Relaxed surfaces of TiMg3O4 (Pm-3m)

Miller indices refer to the conventional cell with roughly a = 4.2 Å. A slab's termination, or an adsorbate's site, needn't be the most stable one. Unless it was free, the lattice is the bulk crystal's, which may come from another functional.

A (100) slab (12 Mg, 16 O and 4 Ti atoms), relaxed in RPBE with the first 16 atoms held:
32
Lattice="6.1848 0 0 0 6.1848 0 0 0 21.1421" pbc="T T F"
Ti 0 0 6.1
Mg 3.092 0 6.095
O 1.546 1.546 6.128
O 4.639 1.546 6.128
Mg 0 3.092 6.095
Ti 3.092 3.092 6.1
O 1.546 4.639 6.128
O 4.639 4.639 6.128
O 0 0 8.247
O 3.092 0 8.247
Mg 1.546 1.546 8.247
Mg 4.639 1.546 8.247
O 0 3.092 8.247
O 3.092 3.092 8.247
Mg 1.546 4.639 8.247
Mg 4.639 4.639 8.247
Ti 0 0 10.365
Mg 3.092 0 10.41
O 1.546 1.546 10.369
O 4.639 1.546 10.369
Mg 0 3.092 10.41
Ti 3.092 3.092 10.365
O 1.546 4.639 10.369
O 4.639 4.639 10.369
O 0 0 12.475
O 3.092 0 12.518
O 0 3.092 12.518
O 3.092 3.092 12.475
Mg 1.546 1.546 12.56
Mg 4.639 1.546 12.56
Mg 1.546 4.639 12.56
Mg 4.639 4.639 12.56

A (100) slab (12 Mg, 16 O and 4 Ti atoms), relaxed in RPBE with the first 16 atoms held:
32
Lattice="6.1848 0 0 0 6.1848 0 0 0 21.1421" pbc="T T F"
O 0 0 6.144
O 3.092 0 6.114
Mg 1.546 1.546 6.072
Mg 4.639 1.546 6.072
O 0 3.092 6.114
O 3.092 3.092 6.144
Mg 1.546 4.639 6.072
Mg 4.639 4.639 6.072
Ti 0 0 8.247
Mg 3.092 0 8.247
O 1.546 1.546 8.247
O 4.639 1.546 8.247
Mg 0 3.092 8.247
Ti 3.092 3.092 8.247
O 1.546 4.639 8.247
O 4.639 4.639 8.247
O 0 0 10.345
O 3.092 3.092 10.345
O 3.092 0 10.374
Mg 1.546 1.546 10.399
Mg 4.639 1.546 10.399
O 0 3.092 10.374
Mg 1.546 4.639 10.399
Mg 4.639 4.639 10.399
Ti 0 0 12.532
Mg 3.092 0 12.546
O 1.546 1.546 12.502
O 4.639 1.546 12.502
Mg 0 3.092 12.546
Ti 3.092 3.092 12.532
O 1.546 4.639 12.502
O 4.639 4.639 12.502

A (100) slab with O added as an adsorbate (12 Mg, 17 O and 4 Ti atoms, net moment 1.4 μB), relaxed in RPBE with the first 16 atoms held:
33
Lattice="6.1848 0 0 0 6.1848 0 0 0 21.1421" pbc="T T F"
O 0 0 6.144
O 3.092 0 6.114
Mg 1.546 1.546 6.072
Mg 4.639 1.546 6.072
O 0 3.092 6.114
O 3.092 3.092 6.144
Mg 1.546 4.639 6.072
Mg 4.639 4.639 6.072
Ti 0 0 8.247
Mg 3.092 0 8.247
O 1.546 1.546 8.247
O 4.639 1.546 8.247
Mg 0 3.092 8.247
Ti 3.092 3.092 8.247
O 1.546 4.639 8.247
O 4.639 4.639 8.247
O 0 0.001 10.213
O 0 3.089 10.266
O 3.092 0.006 10.368
O 3.092 3.081 10.424
Mg 1.49 1.547 10.458
Mg 4.694 1.547 10.458
Mg 1.466 4.64 10.495
Mg 4.719 4.64 10.495
O 1.696 1.569 12.52
O 4.489 1.569 12.52
Ti 3.092 3.19 12.458
O 1.729 4.57 12.537
O 4.456 4.57 12.537
Mg 3.092 6.174 12.561
Ti 0 1.625 13.45
Mg 0 4.733 13.751
O 0 2.917 14.592

A (100) slab with Cl added as an adsorbate (1 Cl, 12 Mg, 16 O and 4 Ti atoms, net moment 0.2 μB), relaxed in RPBE with the first 16 atoms held:
33
Lattice="6.1848 0 0 0 6.1848 0 0 0 21.1421" pbc="T T F"
O 0 0 6.144
O 3.092 0 6.114
Mg 1.546 1.546 6.072
Mg 4.639 1.546 6.072
O 0 3.092 6.114
O 3.092 3.092 6.144
Mg 1.546 4.639 6.072
Mg 4.639 4.639 6.072
Ti 0 0 8.247
Mg 3.092 0 8.247
O 1.546 1.546 8.247
O 4.639 1.546 8.247
Mg 0 3.092 8.247
Ti 3.092 3.092 8.247
O 1.546 4.639 8.247
O 4.639 4.639 8.247
O 3.093 3.092 10.327
O 0 0 10.443
O 3.092 0 10.367
Mg 1.532 1.532 10.392
Mg 4.652 1.532 10.392
O 0 3.092 10.367
Mg 1.532 4.652 10.392
Mg 4.652 4.652 10.392
Ti 3.094 3.092 12.448
Mg 3.091 0 12.536
O 1.58 1.58 12.468
O 4.606 1.579 12.471
Mg 0.001 3.092 12.536
O 1.58 4.605 12.468
O 4.606 4.605 12.471
Ti 0 0 12.661
Cl 0.017 0 15.007

A (100) slab with Cl added as an adsorbate (1 Cl, 12 Mg, 16 O and 4 Ti atoms, net moment 0.5 μB), relaxed in RPBE with the first 16 atoms held:
33
Lattice="6.1848 0 0 0 6.1848 0 0 0 21.1421" pbc="T T F"
O 0 0 6.144
O 3.092 0 6.114
Mg 1.546 1.546 6.072
Mg 4.639 1.546 6.072
O 0 3.092 6.114
O 3.092 3.092 6.144
Mg 1.546 4.639 6.072
Mg 4.639 4.639 6.072
Ti 0 0 8.247
Mg 3.092 0 8.247
O 1.546 1.546 8.247
O 4.639 1.546 8.247
Mg 0 3.092 8.247
Ti 3.092 3.092 8.247
O 1.546 4.639 8.247
O 4.639 4.639 8.247
O 3.111 3.092 10.329
O 3.1 0 10.36
O 6.178 0 10.411
Mg 1.544 1.522 10.375
Mg 4.642 1.513 10.424
O 6.162 3.092 10.352
Mg 1.544 4.663 10.375
Mg 4.642 4.671 10.424
O 1.585 1.639 12.391
Ti 3.102 3.092 12.431
O 1.585 4.546 12.391
O 4.623 1.568 12.546
Mg 0.024 3.092 12.493
O 4.623 4.617 12.546
Ti 0.069 0 12.675
Mg 3.024 0 12.752
Cl 1.341 0 14.86

A (100) slab with Cl added as an adsorbate (1 Cl, 12 Mg, 16 O and 4 Ti atoms, net moment 0.2 μB), relaxed in RPBE with the first 16 atoms held:
33
Lattice="6.1848 0 0 0 6.1848 0 0 0 21.1421" pbc="T T F"
Ti 0 0 6.1
Mg 3.092 0 6.095
O 1.546 1.546 6.128
O 4.639 1.546 6.128
Mg 0 3.092 6.095
Ti 3.092 3.092 6.1
O 1.546 4.639 6.128
O 4.639 4.639 6.128
O 0 0 8.247
O 3.092 0 8.247
Mg 1.546 1.546 8.247
Mg 4.639 1.546 8.247
O 0 3.092 8.247
O 3.092 3.092 8.247
Mg 1.546 4.639 8.247
Mg 4.639 4.639 8.247
O 1.523 4.638 10.348
O 4.662 4.638 10.348
Ti 0 0.033 10.387
Mg 3.092 0.016 10.406
O 1.546 1.553 10.353
O 4.639 1.553 10.353
Mg 0 3.066 10.446
Ti 3.092 3.074 10.361
O 3.092 3.165 12.32
O 3.092 6.108 12.43
O 0 0.014 12.496
Mg 1.55 4.649 12.509
Mg 4.635 4.649 12.509
O 0 3.114 12.562
Mg 1.613 1.544 12.814
Mg 4.571 1.544 12.814
Cl 3.092 1.688 14.915

A (100) slab (18 Mg, 24 O and 6 Ti atoms), relaxed in r2SCAN with the first 16 atoms held:
48
Lattice="6.0732 0 0 0 6.0732 0 0 0 25.1924" pbc="T T F"
Ti 0 0 11.547
Mg 3.037 0 11.547
O 1.518 1.518 11.547
O 4.555 1.518 11.547
Mg 0 3.037 11.547
Ti 3.037 3.037 11.547
O 1.518 4.555 11.547
O 4.555 4.555 11.547
O 0 0 13.645
O 3.037 0 13.645
Mg 1.518 1.518 13.645
Mg 4.555 1.518 13.645
O 0 3.037 13.645
O 3.037 3.037 13.645
Mg 1.518 4.555 13.645
Mg 4.555 4.555 13.645
Ti 0 0 7.229
Ti 3.037 3.037 7.229
Mg 3.037 0 7.334
Mg 0 3.037 7.334
O 1.518 1.518 7.372
O 4.555 1.518 7.372
O 1.518 4.555 7.372
O 4.555 4.555 7.372
Mg 1.518 1.518 9.421
Mg 4.555 1.518 9.421
Mg 1.518 4.555 9.421
Mg 4.555 4.555 9.421
O 0 0 9.464
O 3.037 0 9.463
O 0 3.037 9.463
O 3.037 3.037 9.464
Ti 0 0 15.737
O 1.518 1.518 15.724
O 4.555 1.518 15.724
Ti 3.037 3.037 15.737
O 1.518 4.555 15.724
O 4.555 4.555 15.724
Mg 3.037 0 15.77
Mg 0 3.037 15.77
O 0 0 17.828
O 3.037 0 17.82
O 0 3.037 17.82
O 3.037 3.037 17.828
Mg 1.518 1.518 17.877
Mg 4.555 1.518 17.877
Mg 1.518 4.555 17.877
Mg 4.555 4.555 17.877

A (211) slab (18 Mg, 24 O and 6 Ti atoms), relaxed in r2SCAN:
48
Lattice="6.0732 0 0 0 7.3823 0 0 0 25.0582" pbc="T T F"
O 4.615 3.312 7.444
Mg 1.387 7.256 7.386
Mg 4.593 5.168 7.906
Mg 3.064 2.345 8.24
Ti 6.008 2.369 8.185
O 0.168 6.01 8.292
O 2.936 6.125 8.304
Mg 1.545 4.778 9.064
O 1.544 1.058 9.2
O 4.548 1.133 9.212
Ti 3.094 7.2 9.85
Mg 6.037 7.221 9.901
O 2.938 3.493 9.999
O 0.074 3.51 10.06
Mg 1.522 2.273 10.837
Mg 4.526 2.362 10.796
O 1.539 6.001 10.825
O 4.566 6.075 10.878
Ti 6.035 4.742 11.558
Mg 3.053 4.768 11.603
O 0.005 1.074 11.702
O 3.04 1.08 11.725
O 4.528 3.531 12.497
Mg 1.526 7.185 12.511
Mg 4.562 7.243 12.542
O 1.49 3.516 12.554
O 0.004 5.965 13.326
O 3.042 5.971 13.349
Mg 0.017 2.278 13.449
Ti 2.999 2.303 13.494
O 1.528 0.971 14.175
O 4.576 1.045 14.227
Mg 4.558 4.772 14.215
Mg 1.49 4.683 14.257
O 3.11 3.536 14.992
O 5.974 3.553 15.052
Ti 0.058 7.228 15.203
Mg 3 7.207 15.152
O 1.51 5.914 15.839
O 4.582 5.99 15.851
Mg 4.582 2.267 15.989
O 5.972 0.922 16.748
O 3.204 1.036 16.76
Mg 0.027 4.701 16.812
Ti 2.971 4.677 16.867
Mg 1.556 1.878 17.147
O 1.577 3.735 17.608
Mg 4.423 7.172 17.667

A (310) slab (24 Mg, 32 O and 8 Ti atoms, net moment 0.4 μB), relaxed in r2SCAN with the first 24 atoms held:
64
Lattice="4.197 0 0 0 13.58 0 0 0 24.885" pbc="T T F"
Mg 0 1.358 10.745
O 2.098 1.358 10.745
Ti 0 8.148 10.745
O 2.098 8.148 10.745
O 0 3.395 11.424
Mg 2.098 3.395 11.424
O 0 10.185 11.424
Mg 2.098 10.185 11.424
Mg 0 5.432 12.103
O 2.098 5.432 12.103
Ti 0 12.222 12.103
O 2.098 12.222 12.103
O 0 0.679 12.782
Mg 2.098 0.679 12.782
O 0 7.469 12.782
Mg 2.098 7.469 12.782
Ti 0 2.716 13.461
O 2.098 2.716 13.461
Mg 0 9.506 13.461
O 2.098 9.506 13.461
O 0 4.753 14.14
Mg 2.098 4.753 14.14
O 0 11.543 14.14
Mg 2.098 11.543 14.14
Mg 2.098 4.989 7.321
Mg 2.098 11.637 7.315
O 0 4.974 7.497
O 0 11.866 7.478
Ti 0 0.148 7.809
O 2.098 0.075 8.063
O 2.098 6.844 8.141
Mg 0 6.894 8.097
Mg 2.098 8.873 8.53
Mg 2.098 2.012 8.728
O 0 1.999 8.814
O 0 8.811 8.798
Ti 0 4.061 9.247
O 2.098 4.046 9.346
Mg 0 10.866 9.28
O 2.098 10.89 9.406
Mg 2.098 12.913 10.005
O 0 6.048 10.123
Mg 2.098 6.105 10.06
O 0 12.918 10.169
O 2.098 6.803 14.747
Mg 0 0.022 14.804
O 2.098 0.003 14.754
Ti 0 6.796 14.826
O 0 2.022 15.526
O 0 8.908 15.516
Mg 2.098 8.87 15.648
Mg 2.098 2.106 15.651
O 2.098 4.128 16.061
O 2.098 10.937 16.078
Mg 0 4.087 16.242
Ti 0 10.875 16.315
Mg 2.098 12.883 16.743
O 0 6.058 16.797
O 0 12.798 16.772
Mg 2.098 6.024 16.851
O 2.098 7.912 17.421
O 2.098 1.144 17.463
Mg 0 8.009 17.505
Ti 0 1.361 17.627

A (210) slab (36 Mg, 48 O and 12 Ti atoms), relaxed in r2SCAN with the first 40 atoms held:
96
Lattice="8.5888 0 0 0 9.5594 0 0 0 26.0125" pbc="T T F"
O 0 2.764 11.121
Mg 2.147 2.764 11.121
O 4.294 2.764 11.121
Mg 6.442 2.764 11.121
Ti 0 7.544 11.121
O 2.147 7.544 11.121
Ti 4.294 7.544 11.121
O 6.442 7.544 11.121
Mg 0 0.835 12.064
O 2.147 0.835 12.064
Mg 4.294 0.835 12.064
O 6.442 0.835 12.064
O 0 5.614 12.064
Mg 2.147 5.614 12.064
O 4.294 5.614 12.064
Mg 6.442 5.614 12.064
Ti 0 3.685 13.006
O 2.147 3.685 13.006
Ti 4.294 3.685 13.006
O 6.442 3.685 13.006
O 0 8.465 13.006
Mg 2.147 8.465 13.006
O 4.294 8.465 13.006
Mg 6.442 8.465 13.006
O 0 1.756 13.949
Mg 2.147 1.756 13.949
O 4.294 1.756 13.949
Mg 6.442 1.756 13.949
Mg 0 6.536 13.949
O 2.147 6.536 13.949
Mg 4.294 6.536 13.949
O 6.442 6.536 13.949
O 0 4.607 14.892
Mg 2.147 4.607 14.892
O 4.294 4.607 14.892
Mg 6.442 4.607 14.892
Ti 0 9.386 14.892
O 2.147 9.386 14.892
Ti 4.294 9.386 14.892
O 6.442 9.386 14.892
Mg 2.149 0.632 7.349
Mg 6.44 0.632 7.349
O 0 0.625 7.483
O 4.294 0.619 7.478
Mg 2.145 3.789 8.17
Mg 6.444 3.789 8.17
Mg 0 8.394 8.291
Mg 4.294 8.392 8.29
O 2.146 8.448 8.369
O 6.443 8.448 8.369
O 0 3.56 8.468
O 4.294 3.562 8.465
Ti 0 1.816 9.081
Ti 4.294 1.818 9.078
Mg 2.154 6.577 9.139
Mg 6.435 6.577 9.139
O 2.145 1.762 9.177
O 6.444 1.762 9.177
O 4.294 6.654 9.332
O 0 6.661 9.35
Mg 0 4.709 10.096
Mg 4.294 4.711 10.092
O 2.147 4.68 10.197
O 6.442 4.68 10.197
Mg 2.15 9.426 10.173
Mg 6.439 9.426 10.173
O 0 9.485 10.233
O 4.294 9.487 10.231
Mg 0 2.712 15.822
O 2.15 2.709 15.773
Mg 4.294 2.7 15.837
O 6.439 2.709 15.773
O 0 7.417 15.81
O 4.294 7.419 15.81
Mg 2.153 7.466 15.968
Mg 6.435 7.466 15.968
O 0 0.843 16.748
O 4.294 0.818 16.714
O 2.153 5.481 16.716
O 6.436 5.481 16.716
Mg 2.162 0.755 16.89
Mg 6.427 0.755 16.89
Ti 0 5.583 16.879
Ti 4.294 5.566 16.892
Mg 2.129 3.682 17.642
Mg 6.46 3.682 17.642
O 0 3.776 17.621
O 2.134 8.505 17.61
O 6.455 8.505 17.61
O 4.294 3.724 17.67
Mg 0 8.41 17.894
Mg 4.294 8.446 17.916
O 2.009 1.963 18.57
O 6.58 1.963 18.57
Ti 0 1.725 18.656
Ti 4.294 1.772 18.772
